Relaxed surfaces of NSc2MoC2 (P63/mmc)

Miller indices refer to the conventional cell with roughly a = 3.2 Å, c = 15.5 Å. A slab's termination, or an adsorbate's site, needn't be the most stable one. Unless it was free, the lattice is the bulk crystal's, which may come from another functional.

A (10-12) slab (16 C, 8 Mo, 8 N and 16 Sc atoms), relaxed in r2SCAN:
48
Lattice="3.1383 0 0 0 16.6065 0 0 0 25.1725" pbc="T T F"
Sc 1.569 13.912 7.58
Mo 0 10.975 7.666
C 1.569 9.609 7.821
Sc 0 7.99 8.29
N 0 14.772 8.6
N 1.569 6.456 8.67
C 1.569 12.031 8.704
C 1.569 1.804 9.051
Sc 0 5.039 9.148
C 1.569 3.198 9.458
Sc 1.569 15.84 9.945
Mo 1.569 10.219 10.013
Sc 0 13.005 10.064
Mo 0 1.942 10.287
C 0 8.756 10.41
Sc 1.569 7.169 10.817
N 0 5.588 11.219
C 0 0.142 11.309
C 0 11.083 11.282
N 1.569 13.994 11.265
Sc 1.569 4.117 11.781
C 0 2.566 12.25
Mo 0 9.349 12.548
Mo 1.569 1.03 12.624
Sc 1.569 12.108 12.607
Sc 0 14.877 12.565
C 1.569 7.813 12.923
Sc 0 6.262 13.391
C 1.569 10.237 13.864
N 0 12.992 13.908
C 1.569 15.902 13.891
N 1.569 4.791 13.953
Sc 0 3.21 14.355
C 1.569 1.623 14.762
Mo 1.569 8.437 14.886
Sc 1.569 13.98 15.109
Mo 0 0.16 15.16
Sc 0 11.146 15.227
C 0 7.181 15.715
Sc 1.569 5.34 16.025
C 0 8.575 16.122
N 0 3.923 16.503
C 0 14.954 16.468
N 1.569 12.214 16.573
Sc 1.569 2.389 16.882
C 0 0.77 17.351
Mo 1.569 16.011 17.507
Sc 0 13.074 17.592

A (10-12) slab (16 C, 8 Mo, 8 N and 16 Sc atoms), relaxed in r2SCAN with the first 22 atoms held:
48
Lattice="3.1383 0 0 0 16.6065 0 0 0 24.7805" pbc="T T F"
C 0 11.08 10.42
C 0 0.189 10.482
N 0 5.634 10.451
N 1.569 13.938 10.451
Sc 1.569 4.116 10.884
C 0 2.48 11.276
Mo 1.569 1.038 11.735
Mo 0 9.341 11.735
Sc 1.569 12.123 11.74
Sc 0 14.863 11.73
C 1.569 7.9 12.194
Sc 0 6.263 12.586
N 1.569 4.745 13.019
C 1.569 10.19 12.988
N 0 13.048 13.019
C 1.569 15.906 13.05
Sc 0 3.226 13.452
C 1.569 1.59 13.844
Mo 0 0.148 14.303
Mo 1.569 8.452 14.303
Sc 0 11.233 14.308
Sc 1.569 13.974 14.298
C 1.569 9.904 7.439
Sc 0 8.152 7.51
N 1.569 6.583 7.849
C 1.569 1.984 8.114
N 0 14.763 8.119
Sc 0 5.166 8.31
C 1.569 3.318 8.578
Sc 1.569 15.712 8.914
Sc 0 13.123 9.186
Mo 0 1.892 9.311
Mo 1.569 10.089 9.281
C 0 8.671 9.662
Sc 1.569 7.164 10.063
C 0 6.957 14.741
Sc 1.569 5.266 15.23
N 0 3.786 15.58
C 0 9.391 15.614
C 0 14.961 15.589
N 1.569 12.179 15.838
Sc 1.569 2.352 15.986
C 0 0.732 16.506
Mo 0 7.493 16.662
Mo 1.569 16.01 16.673
Sc 1.569 10.259 16.792
Sc 0 13.231 16.863
C 1.569 6.598 17.282

A (10-11) slab (16 C, 8 Mo, 8 N and 16 Sc atoms), relaxed in r2SCAN with the first 20 atoms held:
48
Lattice="3.1383 0 0 1.5691 15.9253 0 0 0 27.3947" pbc="T T F"
C 1.569 11.708 11.671
Mo 1.569 2.474 11.911
Sc 3.138 7.768 11.908
Sc 1.569 15.653 12.355
N 1.569 6.339 12.58
Sc 3.138 12.95 12.806
Mo 1.569 10.205 13.25
Sc 3.138 4.91 13.252
C 1.569 0.971 13.489
C 1.569 3.359 13.903
C 3.138 8.856 13.936
N 1.569 14.07 13.919
C 3.138 11.244 14.349
Mo 3.138 2.01 14.589
Sc 1.569 7.304 14.586
Sc 3.138 15.19 15.033
N 3.138 5.875 15.258
Sc 1.569 12.487 15.484
Sc 1.569 4.447 15.93
Mo 3.138 9.741 15.928
Sc 3.138 13.945 7.585
Mo 1.569 11.068 8.133
C 3.138 9.718 8.528
N 1.569 15.04 8.463
C 3.138 12.268 8.993
Sc 1.569 8.227 9.256
Sc 1.569 0.284 9.637
N 3.138 6.701 9.887
Sc 1.569 13.415 10.152
Sc 1.569 5.411 10.52
C 3.138 1.818 10.634
Mo 3.138 10.664 10.572
C 3.138 3.439 10.986
N 3.138 14.685 11.143
C 1.569 9.282 11.233
C 3.138 0.461 16.167
C 3.138 2.939 16.589
N 3.138 13.593 16.59
C 1.569 8.472 16.689
Mo 1.569 1.553 17.223
C 1.569 9.838 17.167
Sc 3.138 6.757 17.275
Sc 1.569 14.658 17.64
N 1.569 5.458 17.94
Sc 3.138 3.987 18.581
C 3.138 15.881 18.845
C 1.569 2.511 19.255
Mo 3.138 1.099 19.578

A (10-14) slab (20 C, 10 Mo, 10 N and 20 Sc atoms), relaxed in r2SCAN:
60
Lattice="3.1383 0 0 0 19.0897 0 0 0 26.706" pbc="T T F"
C 0 1.68 7.943
Sc 0 18.077 8.373
C 0 2.984 8.588
Sc 1.569 4.875 8.841
N 0 6.357 8.78
Sc 1.569 7.948 8.824
C 0 9.614 8.809
Mo 1.569 10.997 9.04
N 0 16.137 9.014
Mo 1.569 1.591 9.16
Sc 0 14.156 9.649
C 1.569 18.67 9.727
C 0 11.782 10.238
Sc 1.569 16.581 10.455
N 1.569 4.853 10.977
N 1.569 14.449 11.029
Sc 0 6.479 11.056
C 1.569 8.121 11.075
Mo 0 9.645 11.073
Mo 0 0.108 11.214
C 1.569 1.673 11.202
Sc 0 3.314 11.181
Sc 1.569 12.366 11.842
C 0 17.192 12.012
C 1.569 10.156 12.518
Sc 0 15.03 12.685
Sc 1.569 4.953 13.292
C 0 6.577 13.307
Mo 1.569 8.112 13.279
C 0 0.13 13.399
Sc 1.569 1.755 13.414
N 0 3.354 13.353
N 0 12.899 13.353
Mo 1.569 17.685 13.427
Sc 0 10.767 14.02
C 1.569 15.641 14.188
C 0 8.605 14.694
Sc 1.569 13.431 14.864
Sc 0 3.394 15.525
C 1.569 5.035 15.504
Mo 0 6.6 15.492
Mo 0 16.152 15.633
C 1.569 17.676 15.631
Sc 0 0.228 15.65
N 1.569 1.854 15.728
N 1.569 11.348 15.677
Sc 1.569 9.216 16.251
C 0 14.015 16.468
C 1.569 7.127 16.979
Sc 0 11.641 17.057
Mo 1.569 5.116 17.546
N 0 9.66 17.692
Mo 1.569 14.8 17.666
N 0 0.351 17.925
Sc 1.569 1.832 17.865
C 0 16.184 17.897
Sc 1.569 17.849 17.882
C 0 3.723 18.117
Sc 0 7.721 18.333
C 0 5.027 18.763

A (20-23) slab (32 C, 16 Mo, 16 N and 32 Sc atoms), relaxed in r2SCAN with the first 39 atoms held:
96
Lattice="3.1383 0 0 1.5691 32.4253 0 0 0 27.6105" pbc="T T F"
Mo 1.569 25.895 11.611
C 1.569 19.018 11.697
N 1.569 5.544 11.94
C 3.138 24.494 12.183
Mo 3.138 17.618 12.269
C 1.569 0.118 12.403
Sc 3.138 4.064 12.492
Sc 1.569 14.845 12.485
N 1.569 29.692 12.598
Sc 3.138 12.113 12.711
Sc 1.569 22.894 12.704
C 3.138 26.84 12.793
Mo 1.569 9.34 12.927
C 1.569 2.464 13.012
N 3.138 21.414 13.255
C 3.138 7.94 13.499
Mo 3.138 1.063 13.584
C 3.138 15.989 13.718
Sc 1.569 19.935 13.807
Sc 3.138 30.715 13.8
N 1.569 13.137 13.913
Sc 1.569 6.34 14.019
Sc 1.569 27.984 14.026
C 3.138 10.286 14.108
Mo 3.138 25.211 14.242
C 3.138 18.335 14.327
N 3.138 4.86 14.571
C 1.569 23.811 14.814
Mo 1.569 16.934 14.899
C 1.569 31.86 15.033
Sc 1.569 3.381 15.122
Sc 3.138 14.161 15.115
N 3.138 29.008 15.228
Sc 1.569 11.43 15.342
Sc 3.138 22.21 15.334
C 1.569 26.157 15.423
C 3.138 1.781 15.643
Mo 3.138 8.657 15.557
N 1.569 20.731 15.886
Sc 3.138 13.573 7.595
Mo 1.569 10.673 7.904
C 3.138 9.312 8.192
N 1.569 14.6 8.568
Sc 1.569 7.739 8.8
C 3.138 11.793 8.865
Sc 1.569 29.379 8.908
Mo 3.138 26.452 9.199
N 3.138 6.234 9.307
C 1.569 25.118 9.48
Sc 3.138 15.646 9.828
C 3.138 1.669 9.862
Sc 1.569 4.869 9.875
N 3.138 30.311 9.878
Sc 1.569 12.83 10.112
Sc 3.138 23.555 10.117
C 1.569 27.59 10.162
C 3.138 3.047 10.296
Mo 3.138 10.068 10.313
N 1.569 22.08 10.599
C 1.569 8.633 10.85
C 1.569 17.057 11.013
Mo 1.569 1.769 11.102
N 3.138 14 11.2
Sc 3.138 20.69 11.175
Sc 1.569 31.426 11.159
Sc 3.138 7.089 11.419
Sc 3.138 28.64 11.439
C 1.569 11.021 11.503
Mo 1.569 0.384 16.204
C 1.569 7.327 16.22
C 1.569 15.255 16.342
Sc 3.138 19.21 16.407
Sc 1.569 30.061 16.386
N 3.138 12.44 16.536
Sc 3.138 5.583 16.646
Mo 1.569 24.512 16.718
Sc 3.138 27.273 16.672
C 1.569 8.658 16.797
C 1.569 17.681 16.962
N 1.569 4.205 17.215
Mo 3.138 16.251 17.489
C 3.138 23.25 17.53
Sc 3.138 2.721 17.709
Sc 1.569 13.41 17.669
C 3.138 31.114 17.662
N 1.569 28.392 17.95
Sc 1.569 21.428 17.959
C 3.138 24.628 17.96
C 1.569 1.163 18.337
N 3.138 20.09 18.509
Mo 1.569 32.25 18.619
Sc 3.138 29.324 18.918
C 3.138 14.527 18.977
Sc 1.569 18.565 19.031
C 3.138 17.045 19.585
Mo 1.569 15.606 19.795

A (10-13) slab (20 C, 10 Mo, 10 N and 20 Sc atoms), relaxed in r2SCAN with the first 20 atoms held:
60
Lattice="3.1383 0 0 1.5691 17.6836 0 0 0 26.5124" pbc="T T F"
Mo 3.138 0.975 11.224
C 1.569 11.101 11.381
N 3.138 13.924 11.827
C 1.569 16.748 12.273
Mo 1.569 9.19 12.43
C 3.138 7.697 12.675
Sc 1.569 6.021 12.826
Sc 3.138 11.941 12.839
N 3.138 4.456 13.033
Sc 1.569 2.891 13.241
Sc 1.569 14.654 13.227
C 3.138 1.215 13.391
Mo 3.138 17.405 13.636
C 3.138 9.848 13.793
N 1.569 12.671 14.239
C 3.138 15.494 14.685
Mo 3.138 7.937 14.842
C 1.569 6.444 15.087
Sc 3.138 4.768 15.237
Sc 1.569 10.688 15.251
C 3.138 2.142 7.846
C 3.138 10.13 7.775
Mo 1.569 11.511 7.802
Sc 1.569 8.474 8.013
Sc 3.138 14.4 8.069
N 3.138 6.899 8.156
C 3.138 3.538 8.27
Sc 1.569 5.439 8.365
Sc 1.569 17.502 8.442
C 3.138 12.41 8.977
Mo 1.569 2.283 9.074
N 1.569 15.243 9.164
C 1.569 0.286 9.823
Mo 3.138 10.42 10.015
C 1.569 8.911 10.226
Sc 3.138 7.297 10.415
N 1.569 5.673 10.525
Sc 1.569 13.154 10.462
Sc 3.138 15.954 10.831
Sc 3.138 4.189 10.889
C 1.569 2.538 11.07
N 1.569 3.25 15.539
Sc 3.138 1.63 15.639
Sc 3.138 13.397 15.648
C 1.569 0.015 15.831
Mo 1.569 16.189 16.031
C 1.569 8.566 16.194
N 3.138 11.429 16.711
Mo 1.569 6.725 17.105
C 1.569 14.205 17.156
Sc 1.569 3.471 17.668
C 3.138 5.322 17.665
N 3.138 2.02 17.895
Sc 1.569 0.466 18.05
Sc 3.138 9.307 17.984
Sc 1.569 11.926 18.027
Mo 3.138 15.136 18.232
C 3.138 6.601 18.32
C 1.569 16.523 18.279
N 1.569 10.176 18.872

A (1 1 -2 12) slab (44 C, 22 Mo, 22 N and 44 Sc atoms), relaxed in r2SCAN:
132
Lattice="5.4357 0 0 0 24.511 0 0 0 25.0926" pbc="T T F"
C 0.87 1.832 7.451
C 4.249 10.491 7.511
C 4.565 14.087 7.451
C 1.187 22.747 7.511
Sc 1.789 4.405 7.556
N 2.588 6.332 7.551
Sc 3.448 8.304 7.559
Sc 3.646 16.661 7.556
N 2.847 18.588 7.551
Sc 1.988 20.56 7.559
Mo 0.188 0.122 7.717
Mo 5.247 12.377 7.717
C 3.799 0.521 8.346
C 1.637 12.776 8.346
N 0.096 4.954 8.492
N 5.34 17.209 8.492
Sc 4.652 2.996 8.575
Sc 0.939 7.068 8.612
C 1.75 9.187 8.59
Mo 2.723 11.062 8.639
Sc 0.784 15.251 8.575
Sc 4.497 19.323 8.612
C 3.686 21.442 8.59
Mo 2.713 23.318 8.639
N 2.786 3.772 9.326
N 2.65 16.027 9.326
Sc 3.667 5.875 9.44
Sc 1.769 18.131 9.44
Sc 1.877 1.781 9.541
C 4.515 7.951 9.483
Sc 3.558 14.036 9.541
C 0.921 20.206 9.483
Mo 5.416 9.883 9.589
C 4.471 11.943 9.567
Mo 0.02 22.138 9.589
C 0.965 24.199 9.567
N 0.03 2.602 10.46
N 5.406 14.857 10.46
Sc 4.568 0.54 10.603
Sc 0.934 4.684 10.552
C 1.834 6.752 10.606
Mo 2.745 8.734 10.58
C 1.789 10.68 10.557
Sc 0.867 12.795 10.603
Sc 4.501 16.94 10.552
C 3.602 19.007 10.606
Mo 2.69 20.99 10.58
C 3.647 22.935 10.557
N 2.746 1.411 11.486
Sc 3.656 3.471 11.528
Mo 5.427 7.531 11.537
C 4.547 9.523 11.514
N 2.689 13.666 11.486
Sc 1.779 15.726 11.528
Mo 0.009 19.786 11.537
C 0.889 21.779 11.514
C 4.557 5.547 11.57
Sc 3.61 11.615 11.58
C 0.879 17.802 11.57
Sc 1.825 23.87 11.58
N 0 0.201 12.546
Sc 0.927 2.271 12.508
Mo 2.76 6.329 12.546
C 1.837 8.306 12.514
N 0 12.457 12.546
Sc 4.508 14.526 12.508
Mo 2.676 18.584 12.546
C 3.598 20.561 12.514
C 1.837 4.352 12.579
Sc 0.927 10.387 12.585
C 3.598 16.608 12.579
Sc 4.508 22.643 12.585
Sc 3.61 1.043 13.512
C 4.557 7.111 13.522
Sc 1.825 13.299 13.512
C 0.879 19.367 13.522
C 4.547 3.134 13.579
Mo 5.427 5.127 13.556
Sc 3.656 9.187 13.564
N 2.746 11.247 13.607
C 0.889 15.39 13.579
Mo 0.009 17.382 13.556
Sc 1.779 21.443 13.564
N 2.689 23.503 13.607
C 1.789 1.978 14.536
Mo 2.745 3.923 14.513
C 1.834 5.906 14.487
Sc 0.934 7.973 14.54
Sc 4.568 12.118 14.49
C 3.647 14.233 14.536
Mo 2.69 16.179 14.513
C 3.602 18.162 14.487
Sc 4.501 20.229 14.54
Sc 0.867 24.374 14.49
N 0.03 10.056 14.633
N 5.406 22.311 14.633
C 4.471 0.714 15.526
Mo 5.416 2.775 15.504
C 0.965 12.97 15.526
Mo 0.02 15.03 15.504
C 4.515 4.707 15.609
Sc 1.877 10.877 15.552
C 0.921 16.963 15.609
Sc 3.558 23.132 15.552
Sc 3.667 6.782 15.652
Sc 1.769 19.038 15.652
N 2.786 8.886 15.767
N 2.65 21.141 15.767
Mo 2.723 1.595 16.453
C 1.75 3.471 16.502
Sc 0.939 5.59 16.481
Sc 4.652 9.662 16.518
Mo 2.713 13.851 16.453
C 3.686 15.726 16.502
Sc 4.497 17.846 16.481
Sc 0.784 21.917 16.518
N 0.096 7.704 16.601
N 5.34 19.96 16.601
C 3.799 12.137 16.746
C 1.637 24.393 16.746
Mo 5.247 0.28 17.375
Mo 0.188 12.536 17.375
Sc 3.448 4.354 17.534
N 2.588 6.325 17.542
Sc 1.789 8.252 17.537
Sc 1.988 16.609 17.534
N 2.847 18.581 17.542
Sc 3.646 20.508 17.537
C 4.249 2.166 17.581
C 0.87 10.826 17.642
C 1.187 14.422 17.581
C 4.565 23.082 17.642

A (10-14) slab (40 C, 20 Mo, 20 N and 40 Sc atoms), relaxed in r2SCAN:
120
Lattice="6.2766 0 0 0 19.0897 0 0 0 26.7985" pbc="T T F"
Sc 0.093 10.656 7.602
C 4.71 16.123 8.08
C 6.249 8.405 8.242
Sc 4.714 13.691 8.342
N 4.857 11.444 8.723
C 4.707 17.409 8.74
Sc 3.132 0.243 8.949
Sc 0.008 0.272 8.94
N 1.568 1.728 8.867
N 4.709 1.727 8.868
Sc 3.138 3.277 8.908
Sc 0 3.378 8.918
C 1.613 4.989 8.855
C 4.666 4.996 8.859
N 1.483 11.091 8.87
C 1.576 17.453 8.888
Mo 3.133 6.226 9.09
Mo 6.259 6.676 9.091
Mo 0.111 16.111 9.22
Mo 3.031 16.109 9.224
Sc 4.759 9.323 9.746
C 0.059 14.098 9.682
C 3.091 14.071 9.664
Sc 1.526 9.254 9.795
Sc 3.088 11.918 10.209
Sc 0.041 11.972 10.343
C 1.532 7.056 10.416
C 4.727 7.097 10.403
N 3.141 0.246 11.082
N 6.274 0.25 11.081
N 3.157 9.783 11.072
N 6.258 9.79 11.145
Sc 1.561 1.875 11.168
Sc 4.714 1.868 11.155
C 3.138 3.483 11.185
C 6.274 3.51 11.173
Mo 1.591 5.006 11.182
Mo 4.676 5.007 11.177
Mo 1.571 14.533 11.172
Mo 4.714 14.555 11.219
C 3.176 16.128 11.2
C 6.243 16.134 11.205
Sc 4.71 17.787 11.224
Sc 1.568 17.826 11.273
Sc 3.143 7.692 11.918
C 1.592 12.524 11.895
C 4.693 12.535 11.898
Sc 6.269 7.703 12.002
C 3.134 5.49 12.632
C 6.273 5.498 12.624
Sc 1.575 10.405 12.643
Sc 4.703 10.409 12.626
Sc 3.144 0.331 13.376
Sc 6.268 0.331 13.377
C 1.564 1.963 13.435
C 4.707 1.954 13.413
Mo 3.141 3.475 13.418
Mo 6.267 3.481 13.426
N 1.569 8.255 13.399
N 4.707 8.255 13.399
Mo 3.148 13.03 13.372
Mo 6.273 13.036 13.381
C 1.574 14.548 13.363
C 4.708 14.557 13.385
Sc 3.147 16.179 13.421
Sc 6.271 16.18 13.423
N 1.569 17.8 13.399
N 4.707 17.8 13.399
Sc 1.563 6.106 14.156
Sc 4.711 6.102 14.173
C 0.004 11.02 14.167
C 3.142 11.013 14.174
Sc 3.146 8.807 14.797
C 1.546 3.987 14.903
C 4.722 3.976 14.901
Sc 6.272 8.819 14.88
Sc 1.57 17.774 15.526
C 3.172 0.376 15.594
C 6.239 0.382 15.599
Mo 1.567 1.978 15.626
Mo 4.701 1.955 15.58
Mo 1.548 11.505 15.617
Mo 4.738 11.504 15.622
C 0 13.028 15.614
C 3.141 13 15.626
Sc 1.577 14.636 15.63
Sc 4.701 14.642 15.644
Sc 4.705 17.813 15.574
N 3.157 6.72 15.654
N 6.258 6.727 15.727
N 3.14 16.26 15.717
N 6.274 16.265 15.717
C 4.688 9.414 16.395
C 1.607 9.455 16.383
Sc 3.098 4.539 16.455
Sc 0.051 4.592 16.59
Sc 1.612 7.257 17.003
C 0.047 2.44 17.135
C 3.079 2.412 17.117
Sc 4.656 7.187 17.052
Mo 0.107 0.401 17.575
Mo 3.027 0.4 17.579
Mo 3.155 9.835 17.708
Mo 0.005 10.285 17.709
Sc 0.007 16.267 17.85
N 1.656 5.419 17.928
C 1.526 11.521 17.943
C 4.749 11.514 17.94
Sc 3.139 13.133 17.88
Sc 0 13.234 17.89
N 1.57 14.782 17.932
N 4.706 14.783 17.93
Sc 3.13 16.238 17.859
C 1.562 18.147 17.911
N 4.558 5.067 18.075
C 4.708 18.192 18.058
Sc 4.701 2.819 18.457
C 3.166 8.106 18.557
C 4.705 0.388 18.718
Sc 3.045 5.854 19.197

A (10-13) slab (40 C, 20 Mo, 20 N and 40 Sc atoms), relaxed in r2SCAN:
120
Lattice="6.2766 0 0 1.5691 17.6836 0 0 0 26.9585" pbc="T T F"
N 6.276 0.076 7.649
C 1.569 11.346 8.205
C 4.708 11.374 8.222
C 1.564 3.445 8.315
C 4.711 3.445 8.317
Mo 3.115 12.737 8.261
Mo 6.3 12.736 8.26
Sc 3.14 9.707 8.448
Sc 6.275 9.705 8.449
Sc 1.569 15.943 8.432
N 1.57 8.146 8.598
N 4.707 8.149 8.598
Sc 4.708 15.649 8.57
Sc 1.441 0.974 8.778
Sc 4.834 0.973 8.779
C 1.566 4.805 8.809
C 4.709 4.805 8.807
Sc 3.138 6.684 8.832
Sc 6.277 6.679 8.839
C 4.707 13.647 9.425
C 1.57 13.669 9.361
Mo 3.138 3.47 9.532
Mo 6.276 3.527 9.553
N 3.187 16.439 9.699
N 6.228 16.44 9.699
C 3.138 1.54 10.255
C 6.277 1.539 10.312
Mo 1.57 11.672 10.473
Mo 4.707 11.671 10.465
C 3.136 10.166 10.668
C 6.279 10.164 10.669
Sc 1.568 8.547 10.849
Sc 4.708 8.546 10.848
Sc 3.131 14.436 10.891
Sc 6.284 14.435 10.89
N 3.139 6.923 10.96
N 6.276 6.928 10.966
Sc 4.707 17.207 11.233
Sc 1.573 5.42 11.342
Sc 4.704 5.42 11.342
Sc 1.569 17.203 11.286
C 3.139 3.782 11.542
C 6.276 3.781 11.55
Mo 1.57 2.209 11.702
Mo 4.706 2.211 11.703
C 3.13 12.34 11.837
C 6.285 12.341 11.837
N 1.569 15.195 12.243
N 4.708 15.185 12.255
C 1.571 0.293 12.694
C 4.706 0.289 12.695
Mo 3.145 10.437 12.876
Mo 6.27 10.439 12.878
C 1.568 8.94 13.083
C 4.709 8.932 13.082
Sc 3.138 7.306 13.238
Sc 6.277 7.303 13.241
Sc 1.566 13.172 13.302
Sc 4.711 13.178 13.297
N 1.569 5.709 13.479
N 4.707 5.709 13.479
Sc 3.138 4.115 13.717
Sc 6.277 4.112 13.721
Sc 3.142 15.929 13.656
Sc 6.273 15.924 13.661
C 1.57 2.478 13.875
C 4.706 2.486 13.877
Mo 3.145 0.979 14.081
Mo 6.27 0.981 14.083
C 1.568 11.125 14.265
C 4.709 11.129 14.264
N 3.139 13.907 14.716
N 6.276 13.917 14.704
C 1.577 16.761 15.122
C 4.699 16.761 15.122
Mo 1.568 9.209 15.257
Mo 4.709 9.207 15.256
C 3.139 7.637 15.409
C 6.276 7.636 15.416
Sc 1.565 5.998 15.617
Sc 4.711 5.998 15.616
Sc 3.139 11.899 15.672
Sc 6.277 11.894 15.725
N 3.139 4.49 15.992
N 6.276 4.495 15.999
Sc 1.57 2.871 16.11
Sc 4.707 2.872 16.111
Sc 1.577 14.665 16.068
Sc 4.7 14.666 16.068
C 3.136 1.253 16.289
C 6.279 1.252 16.29
Mo 3.138 17.429 16.485
Mo 6.277 17.43 16.493
C 3.138 9.878 16.647
C 6.277 9.878 16.703
N 1.521 12.662 17.259
N 4.756 12.662 17.259
Mo 3.139 7.891 17.406
Mo 6.277 7.948 17.427
C 6.277 15.455 17.533
C 3.137 15.432 17.598
Sc 3.138 4.739 18.12
Sc 6.277 4.734 18.126
C 1.572 6.613 18.149
C 4.705 6.613 18.152
Sc 1.697 10.444 18.181
Sc 4.58 10.445 18.18
N 1.569 3.272 18.36
N 4.708 3.269 18.361
Sc 6.276 13.452 18.388
Sc 3.14 1.713 18.51
Sc 6.275 1.711 18.51
Sc 3.139 13.159 18.527
C 1.574 7.973 18.643
C 4.703 7.973 18.641
C 4.707 0.044 18.736
Mo 1.593 16.365 18.698
Mo 4.684 16.366 18.698
C 1.57 0.072 18.753
N 3.139 11.342 19.31
